Relaxed structures from a DFT study of V on Au's site in Au (Fm-3m)

They can include metastable forms and reference structures, such as a clean host or a free molecule. Learned potentials proposed many of the starting structures, and made any amorphous part.

A periodic cell (Au215V, net moment 3.1 μB), relaxed in r2SCAN:
216
Lattice="0 12.3734 12.3734 12.3734 0 12.3734 12.3734 12.3734 0" pbc="T T T"
V 0 0 0
Au 2.035 2.035 0
Au 4.121 4.121 0
Au 6.187 6.187 0
Au 8.253 8.253 0
Au 10.339 10.339 0
Au 2.035 0 2.035
Au 0 2.035 2.035
Au 12.373 10.339 2.035
Au 10.339 12.373 2.035
Au 4.118 2.06 2.06
Au 2.06 4.118 2.06
Au 6.185 4.125 2.062
Au 4.125 6.185 2.062
Au 8.249 6.188 2.062
Au 6.188 8.249 2.062
Au 10.314 8.255 2.06
Au 8.255 10.314 2.06
Au 4.121 0 4.121
Au 2.06 2.06 4.118
Au 6.185 2.062 4.125
Au 0 4.121 4.121
Au 4.123 4.123 4.123
Au 8.249 4.124 4.124
Au 2.062 6.185 4.125
Au 6.187 6.187 4.124
Au 10.311 6.188 4.125
Au 4.124 8.249 4.124
Au 8.25 8.25 4.123
Au 12.373 8.253 4.121
Au 6.188 10.311 4.125
Au 10.314 10.314 4.118
Au 14.433 10.314 4.118
Au 8.253 12.373 4.121
Au 12.373 12.373 4.141
Au 10.314 14.433 4.118
Au 6.187 0 6.187
Au 4.125 2.062 6.185
Au 8.249 2.062 6.188
Au 2.062 4.125 6.185
Au 6.187 4.124 6.187
Au 10.311 4.125 6.188
Au 0 6.187 6.187
Au 4.124 6.187 6.187
Au 8.249 6.187 6.187
Au 12.373 6.187 6.187
Au 2.062 8.249 6.188
Au 6.187 8.249 6.187
Au 10.311 8.249 6.185
Au 14.436 8.249 6.185
Au 4.125 10.311 6.188
Au 8.249 10.311 6.185
Au 12.373 10.308 6.186
Au 16.498 10.311 6.185
Au 6.187 12.373 6.187
Au 10.308 12.373 6.186
Au 14.439 12.373 6.186
Au 8.249 14.436 6.185
Au 12.373 14.439 6.186
Au 10.311 16.498 6.185
Au 6.188 2.062 8.249
Au 4.124 4.124 8.249
Au 8.25 4.123 8.25
Au 2.062 6.188 8.249
Au 6.187 6.187 8.249
Au 10.311 6.185 8.249
Au 14.436 6.185 8.249
Au 4.123 8.25 8.25
Au 8.249 8.249 8.249
Au 12.373 8.248 8.248
Au 16.498 8.249 8.249
Au 6.185 10.311 8.249
Au 10.311 10.311 8.249
Au 14.435 10.311 8.249
Au 18.562 10.311 8.249
Au 8.248 12.373 8.248
Au 12.373 12.373 8.247
Au 16.499 12.373 8.248
Au 6.185 14.436 8.249
Au 10.311 14.435 8.249
Au 14.435 14.435 8.249
Au 8.249 16.498 8.249
Au 12.373 16.499 8.248
Au 10.311 18.562 8.249
Au 8.253 0 8.253
Au 10.314 2.06 8.255
Au 12.373 4.121 8.253
Au 0 8.253 8.253
Au 2.06 10.314 8.255
Au 4.121 12.373 8.253
Au 10.339 0 10.339
Au 12.373 2.035 10.339
Au 8.255 2.06 10.314
Au 6.188 4.125 10.311
Au 10.314 4.118 10.314
Au 14.433 4.118 10.314
Au 4.125 6.188 10.311
Au 8.249 6.185 10.311
Au 12.373 6.186 10.308
Au 16.498 6.185 10.311
Au 6.185 8.249 10.311
Au 10.311 8.249 10.311
Au 14.435 8.249 10.311
Au 18.562 8.249 10.311
Au 2.06 8.255 10.314
Au 0 10.339 10.339
Au 4.118 10.314 10.314
Au 8.249 10.311 10.311
Au 12.373 10.311 10.311
Au 16.498 10.311 10.311
Au 20.629 10.314 10.314
Au 2.035 12.373 10.339
Au 6.186 12.373 10.308
Au 10.311 12.373 10.311
Au 14.436 12.373 10.311
Au 18.56 12.373 10.308
Au 4.118 14.433 10.314
Au 8.249 14.435 10.311
Au 12.373 14.436 10.311
Au 16.498 14.435 10.311
Au 6.185 16.498 10.311
Au 10.311 16.498 10.311
Au 14.435 16.498 10.311
Au 8.249 18.562 10.311
Au 12.373 18.56 10.308
Au 10.314 20.629 10.314
Au 10.339 2.035 12.373
Au 8.253 4.121 12.373
Au 12.373 4.141 12.373
Au 6.187 6.187 12.373
Au 10.308 6.186 12.373
Au 14.439 6.186 12.373
Au 8.248 8.248 12.373
Au 12.373 8.247 12.373
Au 16.499 8.248 12.373
Au 4.121 8.253 12.373
Au 2.035 10.339 12.373
Au 6.186 10.308 12.373
Au 10.311 10.311 12.373
Au 14.436 10.311 12.373
Au 18.56 10.308 12.373
Au 4.141 12.373 12.373
Au 8.247 12.373 12.373
Au 12.373 12.373 12.373
Au 16.5 12.373 12.373
Au 20.606 12.373 12.373
Au 6.186 14.439 12.373
Au 10.311 14.436 12.373
Au 14.436 14.436 12.373
Au 18.56 14.439 12.373
Au 8.248 16.499 12.373
Au 12.373 16.5 12.373
Au 16.499 16.499 12.373
Au 10.308 18.56 12.373
Au 14.439 18.56 12.373
Au 12.373 20.606 12.373
Au 10.314 4.118 14.433
Au 8.249 6.185 14.436
Au 12.373 6.186 14.439
Au 6.185 8.249 14.436
Au 10.311 8.249 14.435
Au 14.435 8.249 14.435
Au 4.118 10.314 14.433
Au 8.249 10.311 14.435
Au 12.373 10.311 14.436
Au 16.498 10.311 14.435
Au 6.186 12.373 14.439
Au 10.311 12.373 14.436
Au 14.436 12.373 14.436
Au 18.56 12.373 14.439
Au 8.249 14.435 14.435
Au 12.373 14.436 14.436
Au 16.498 14.435 14.435
Au 20.629 14.433 14.433
Au 10.311 16.498 14.435
Au 14.435 16.498 14.435
Au 18.562 16.498 14.436
Au 12.373 18.56 14.439
Au 16.498 18.562 14.436
Au 14.433 20.629 14.433
Au 10.311 6.185 16.498
Au 8.249 8.249 16.498
Au 12.373 8.248 16.499
Au 6.185 10.311 16.498
Au 10.311 10.311 16.498
Au 14.435 10.311 16.498
Au 8.248 12.373 16.499
Au 12.373 12.373 16.5
Au 16.499 12.373 16.499
Au 10.311 14.435 16.498
Au 14.435 14.435 16.498
Au 18.562 14.436 16.498
Au 12.373 16.499 16.499
Au 16.498 16.498 16.498
Au 20.623 16.497 16.497
Au 14.436 18.562 16.498
Au 18.56 18.56 16.498
Au 16.497 20.623 16.497
Au 10.311 8.249 18.562
Au 8.249 10.311 18.562
Au 12.373 10.308 18.56
Au 10.308 12.373 18.56
Au 14.439 12.373 18.56
Au 12.373 14.439 18.56
Au 16.498 14.436 18.562
Au 14.436 16.498 18.562
Au 18.56 16.498 18.56
Au 16.498 18.56 18.56
Au 20.622 18.56 18.56
Au 18.56 20.622 18.56
Au 10.314 10.314 20.629
Au 12.373 12.373 20.606
Au 14.433 14.433 20.629
Au 16.497 16.497 20.623
Au 18.56 18.56 20.622
Au 20.623 20.623 20.623
